Relaxed structures: amorphous Fe76B17Nb7

A learned potential made each cell by melting and quenching, and DFT then relaxed it at 0 K.

A cell of the glass, with its volume free (17 B, 76 Fe and 7 Nb atoms), relaxed in r2SCAN:
100
Lattice="10.3929 0 0 0 10.3929 0 0 0 10.3929" pbc="T T T"
Fe 2.968 0.729 0.071
Fe 6.806 5.9 0.097
Fe 2.886 5.053 0.259
Nb 9.157 1.916 0.45
Fe 1.173 6.964 0.443
Fe 3.476 8.818 0.413
Fe 9.083 6.582 0.681
Fe 4.58 6.704 0.773
Fe 0.489 4.389 1.05
B 4.768 10.293 1.129
Fe 7.8 8.455 1.282
Fe 1.269 9.508 1.342
Fe 6.883 0.37 1.373
Fe 0.954 1.522 1.641
Fe 4.923 1.894 1.6
Fe 2.798 2.922 1.607
Fe 5.129 4.444 1.607
Fe 8.296 4.517 1.626
B 9.974 8.093 1.73
Fe 9.421 10.145 2.136
Fe 2.584 7.583 2.261
Fe 7.424 2.515 2.355
Fe 6.631 6.348 2.426
Fe 3.247 0.333 2.721
Fe 2.14 4.963 2.716
Fe 10.268 6.154 2.805
Nb 5.364 8.744 2.796
Fe 9.994 3.217 2.917
B 6.781 4.288 3.045
B 7.597 9.829 3.186
B 5.552 3.035 3.252
B 3.874 3.796 3.303
Fe 4.125 6.269 3.393
Fe 0.638 8.448 3.424
Fe 8.38 7.801 3.503
Fe 6.065 0.883 3.594
Fe 0.922 0.456 3.774
Fe 2.018 2.621 3.945
Fe 8.697 1.269 4.063
Fe 2.986 8.785 4.343
Fe 5.422 4.769 4.47
Nb 8.237 5.31 4.503
Fe 1.962 6.634 4.513
Fe 4.262 2.162 4.616
B 4.562 10.334 4.578
B 0.148 2.324 4.705
Fe 0.434 4.655 4.72
Fe 6.158 7.146 4.652
Fe 9.332 9.526 4.848
Fe 6.834 2.885 4.98
Fe 6.803 9.489 5.134
Fe 2.975 4.412 5.239
B 1.049 9.352 5.311
Fe 10.238 7.19 5.426
Fe 2.78 0.402 5.659
Fe 9.012 3.076 5.74
Fe 0.265 0.878 6.138
Fe 4.575 8.996 6.163
Nb 4.113 6.459 6.333
Fe 8.17 7.876 6.408
Fe 1.07 3.234 6.503
B 6.118 7.812 6.546
Nb 5.483 1.044 6.64
Fe 4.995 3.852 6.606
Fe 6.649 5.775 6.635
Fe 8.244 0.55 6.665
Fe 1.426 5.863 6.724
Fe 2.192 8.339 6.802
Fe 3.215 2.406 7.049
Fe 9.171 5.313 6.969
Fe 10.362 9.027 7.209
Fe 7.176 3.567 7.47
Fe 9.607 2.664 7.924
Fe 6.488 9.37 7.858
B 0.534 4.509 8.045
Fe 2.837 4.545 8.037
Fe 1.83 0.7 8.1
B 8.563 9.265 8.083
B 5.364 2.595 8.419
Fe 0.159 6.925 8.446
Fe 3.948 9.51 8.404
B 7.126 5.46 8.535
Fe 5.598 7.211 8.533
B 3.882 1.312 8.591
Fe 9.865 0.464 8.688
Fe 7.451 1.644 8.682
Fe 2.916 6.855 8.877
Fe 8.081 7.332 8.884
Fe 5.036 4.916 8.989
Fe 1.625 9.014 9.202
Nb 1.366 2.816 9.518
Nb 9.105 4.595 9.507
B 1.184 5.279 9.46
Fe 5.453 0.767 9.709
Fe 7.81 10.028 9.801
Fe 4.01 2.985 9.938
Fe 9.842 8.818 10.105
B 0.841 0.466 10.16
Fe 6.591 3.119 10.344
Fe 5.839 8.72 10.366

A cell of the glass, with its volume free (17 B, 76 Fe and 7 Nb atoms), relaxed in r2SCAN:
100
Lattice="10.3851 0 0 0 10.3851 0 0 0 10.3851" pbc="T T T"
B 1.768 5.426 0.192
Fe 5.896 4.145 0.429
Fe 3.965 2.491 0.557
Nb 5.756 0.695 0.755
Fe 7.951 1.948 0.771
B 9.472 3.285 0.843
B 5.94 8.777 1.012
B 2.425 8.258 1.281
Fe 3.497 4.897 1.355
Fe 3.14 10.352 1.532
Fe 7.135 7.261 1.611
Nb 0.357 1.298 1.686
Fe 4.372 7.527 1.658
Nb 8.108 9.736 1.674
Fe 8.133 4.627 1.761
Fe 0.657 4.179 1.87
Fe 9.541 6.757 1.882
Fe 1.705 6.437 2.087
Fe 0.582 8.96 2.097
Fe 6.238 2.817 2.305
Fe 2.465 2.538 2.351
Fe 5.782 5.508 2.47
Fe 8.87 2.674 2.91
Fe 5.609 9.187 3.096
Fe 4.46 1.153 3.244
Fe 2.807 8.514 3.34
Fe 4.334 3.812 3.358
Fe 3.712 6.288 3.619
Fe 2.032 0.471 3.803
Fe 7.144 1.211 3.814
Fe 9.893 5.153 3.776
Fe 7.667 6.306 3.773
Fe 9.11 8.274 3.825
Fe 9.633 0.275 3.863
Fe 2.083 4.589 3.909
B 7.579 9.624 4.093
B 0.768 9.173 4.207
Fe 7.256 3.937 4.321
B 3.003 2.466 4.437
Nb 0.446 2.686 4.395
Fe 0.962 7.036 4.358
B 3.95 9.856 4.44
Fe 5.433 2.512 4.975
B 8.554 2.171 5.061
Fe 5.501 5.868 5.114
Fe 4.585 8.106 5.436
Fe 5.869 10.223 5.379
Fe 7.275 8.093 5.605
Fe 0.835 0.341 5.85
B 7.362 5.585 5.754
Fe 9.21 6.493 5.785
Fe 2.316 8.901 5.751
Fe 3.687 0.961 5.888
Fe 2.823 6.512 5.938
Fe 8.499 0.053 5.952
Fe 10.143 8.625 6.001
Nb 3.65 4.057 6.147
Fe 0.839 4.892 6.109
Fe 8.766 4.123 6.268
Fe 1.79 2.387 6.38
B 0.82 6.906 6.529
Fe 7.137 1.908 6.669
Fe 9.654 2.041 6.944
Fe 6.202 4.131 6.915
B 5.057 2.2 7.015
B 6.959 9.85 7.169
Fe 4.696 6.113 7.56
Fe 5.779 8.255 7.556
Fe 7.302 6.293 7.702
Fe 8.614 8.541 7.823
Fe 2.621 0.042 7.857
Fe 3.421 8.134 7.875
B 2.188 3.76 7.954
Fe 0.144 0.107 8.057
Fe 5.216 0.29 8.07
Fe 0.144 3.893 8.092
Fe 9.722 6.205 8.109
Fe 0.977 8.247 8.127
B 1.252 2.089 8.318
Fe 1.877 5.824 8.286
Fe 3.464 2.222 8.375
Nb 7.987 0.66 8.891
B 6.035 4.916 8.855
Fe 5.797 2.604 8.95
Nb 8.122 3.694 8.975
Fe 3.883 4.524 9.193
Fe 10.027 2.096 9.63
Fe 6.894 8.781 9.58
B 3.79 0.581 9.761
Fe 4.506 9.05 9.828
Fe 5.469 6.694 9.952
Fe 2.088 9.334 9.981
Fe 1.862 1.205 10.075
Fe 1.739 3.493 10.074
Fe 7.698 5.882 10.126
Fe 3.125 6.911 10.059
Fe 9.025 7.806 10.091
Fe 10.059 9.883 10.245
Fe 10.083 5.164 10.28
Fe 0.838 7.307 10.348

A cell of the glass, with its volume free (17 B, 76 Fe and 7 Nb atoms), relaxed in r2SCAN:
100
Lattice="10.3792 0 0 0 10.3792 0 0 0 10.3792" pbc="T T T"
B 4.076 1.975 0.032
Fe 4.918 6.288 0.216
Fe 5.607 3.585 0.255
Fe 5.735 8.943 0.495
B 10.001 10.124 0.461
Fe 9.418 5.807 0.606
B 9.662 8.308 0.606
Fe 3.427 10.346 0.58
Fe 0.512 3.215 0.8
Fe 7.979 9.714 0.771
B 0.914 0.879 0.918
B 1.198 5.323 1.084
Fe 9.065 1.493 1.187
Nb 5.971 1.126 1.256
Fe 7.097 5.417 1.29
B 2.841 5.896 1.493
Fe 3.511 7.936 1.546
Fe 2.711 1.938 1.616
Fe 0.969 7.432 1.613
Fe 4.679 5.038 2.396
Fe 5.835 7.256 2.444
Fe 9.924 9.673 2.444
Fe 2.201 4.087 2.474
Fe 8.573 7.493 2.51
Fe 6.637 3.204 2.569
Fe 8.968 3.514 2.712
Fe 4.671 9.956 2.711
Nb 2.123 9.779 2.8
Fe 0.436 1.71 2.865
Fe 10.214 5.64 2.86
Fe 6.977 9.365 3.026
Fe 4.402 2.6 3.231
Fe 8.326 1.08 3.342
Fe 2.71 6.789 3.529
Fe 7.399 5.3 3.672
Fe 0.434 7.958 3.919
B 4.833 6.269 4.117
Fe 6.066 1.019 4.271
Fe 0.734 4.06 4.266
Fe 4.576 8.309 4.4
Nb 2.258 1.881 4.522
Fe 3.358 4.493 4.542
B 9.022 4.433 4.61
Fe 6.918 7.347 4.747
Fe 8.709 9.081 4.772
Fe 0.339 0.078 4.965
Fe 3.948 0.16 4.991
Fe 9.654 2.289 5.062
Fe 7.348 3.041 5.128
Fe 9.274 6.514 5.074
B 7.973 0.851 5.336
Fe 5.572 4.765 5.314
Fe 2.226 8.757 5.394
Fe 1.328 6.209 5.502
Fe 4.714 2.552 5.766
Fe 6.521 9.536 5.854
Fe 3.652 6.531 5.967
Fe 1.87 3.587 6.247
Fe 10.016 4.406 6.429
Fe 7.686 5.188 6.391
Fe 0.003 8.356 6.388
B 4.954 0.714 6.814
Fe 5.897 7.201 6.855
Fe 8.922 0.107 7.04
Fe 6.763 1.365 6.959
Fe 2.943 1.023 7.132
Fe 0.626 1.74 7.052
B 10.345 6.408 7.113
Nb 4.176 8.954 7.144
Fe 3.86 4.33 7.156
B 5.639 5.307 7.329
Nb 8.219 7.59 7.401
Fe 8.79 2.658 7.571
Fe 1.933 7.659 7.712
Fe 1.044 9.932 7.778
Fe 6.611 3.525 7.856
Fe 1.622 5.335 7.956
B 2.45 3.015 8.084
Fe 4.526 2.491 8.427
Fe 4.07 6.4 8.383
Fe 6.67 9.393 8.427
Fe 9.227 5.196 8.523
Fe 0.507 3.381 8.752
B 5.005 4.577 8.898
B 2.84 10.02 8.862
B 5.785 7.608 9.026
Fe 4.85 0.373 9.078
Fe 6.794 5.659 9.089
Fe 9.223 9.327 9.086
Fe 0.03 7.231 9.171
Fe 7.403 1.144 9.31
Fe 10.007 1.232 9.366
Fe 2.139 1.508 9.486
Fe 3.815 8.412 9.597
B 0.672 5.148 9.815
Nb 2.992 4.189 10.117
Fe 2.239 6.721 10.054
Nb 8.231 3.443 10.245
Fe 1.366 9.173 10.232
Fe 7.69 7.481 10.28

A cell of the glass, with its volume free (17 B, 76 Fe and 7 Nb atoms), relaxed in r2SCAN:
100
Lattice="10.3953 0 0 0 10.3953 0 0 0 10.3953" pbc="T T T"
Fe 1.226 5.357 0.097
Nb 8.882 9.789 0.066
Fe 3.944 0.648 0.226
Fe 0.266 7.665 0.19
Fe 3.507 6.228 0.355
Fe 8.047 7.382 0.443
Fe 10.366 1.557 0.476
Fe 7.41 5.043 0.686
Fe 6.377 9.339 0.687
Fe 3.216 3.711 0.8
Fe 7.925 2.191 1.107
Fe 5.699 3.227 1.107
Fe 1.286 9.803 1.14
Fe 4.094 8.771 1.189
Fe 5.642 6.511 1.478
B 4.093 1.923 1.686
Fe 0.472 3.602 1.675
Fe 1.963 7.496 1.72
Fe 2.037 1.799 1.791
B 9.875 0.196 1.946
Fe 9.974 5.978 1.89
B 7.74 8.493 2.125
Fe 5.78 0.879 2.229
B 4.205 5.019 2.179
Fe 2.171 5.109 2.436
Fe 9.805 8.415 2.532
Fe 8.561 4.056 2.585
Fe 8.036 10.362 2.764
Fe 7.652 6.514 2.856
Fe 5.817 8.748 2.905
Fe 9.748 1.997 3.044
Fe 5.994 4.602 3.06
Fe 3.852 7.099 3.115
Nb 3.401 0.025 3.238
Fe 4.158 3.001 3.339
B 1.43 8.758 3.251
Fe 0.757 0.243 3.558
Fe 7.176 2.149 3.819
Fe 1.803 2.728 4.046
Fe 0.203 4.579 4.021
Fe 1.367 6.766 4.041
B 6.562 10.358 4.231
Fe 9.36 6.576 4.428
Fe 3.401 5.03 4.502
Fe 5.759 6.405 4.527
Fe 7.552 8.419 4.523
Fe 7.726 4.468 4.698
Fe 8.76 0.341 5.047
Fe 5.132 1.257 4.966
Fe 4.912 8.948 4.998
Fe 10.342 8.861 4.967
Fe 2.405 8.692 5.084
Fe 9.747 2.737 5.249
B 3.947 7.098 5.315
Fe 5.479 3.674 5.382
B 7.574 6.358 5.493
Nb 1.315 0.905 5.951
B 2.453 6.55 6.006
Nb 1.501 4.361 6.314
Fe 0.422 6.817 6.342
Fe 3.516 2.798 6.421
Fe 6.642 9.991 6.365
Fe 9.129 5.057 6.462
Fe 3.704 10.373 6.522
Nb 7.609 2.376 6.619
Fe 8.537 7.829 6.567
Fe 4.16 5.482 6.788
B 9.664 1.34 6.856
Fe 6.732 4.937 6.973
Nb 5.927 7.421 7.001
Fe 3.519 8.067 7.154
Fe 1.071 8.955 7.226
Fe 5.367 1.562 7.488
Fe 9.004 9.99 7.542
B 5.116 3.715 7.616
Fe 10.359 2.973 7.732
B 8.519 3.996 8.146
B 7.133 0.431 8.201
Fe 1.91 6.607 8.177
Fe 2.773 1.325 8.259
Fe 10.379 5.222 8.472
Fe 2.989 4.485 8.638
Fe 9.594 7.538 8.557
Fe 5.097 9.848 8.636
Fe 0.485 0.675 8.686
B 3.905 6.626 8.671
Fe 7.3 8.722 8.707
Fe 7.74 5.999 8.8
Fe 8.686 1.783 8.964
B 0.262 9.169 9.126
Fe 6.812 3.357 9.185
Fe 5.345 5.214 9.21
Fe 4.408 2.668 9.35
Nb 2.617 8.9 9.443
Fe 1.445 2.978 9.656
Fe 5.443 7.619 9.698
Fe 6.39 1.053 10.017
B 1.927 0.906 10.186
Fe 9.291 3.893 10.158
B 9.429 5.99 10.211
